Relaxed crystal structures

ZrBe (Cmcm), relaxed in r2SCAN:
{"group": "Cmcm", "cell": {"a": 3.34, "b": 10.267, "c": 3.792}, "sites": [["Zr", "4c", 0, 0.1504, 0.25], ["Be", "4c", 0, 0.441, 0.25]]}
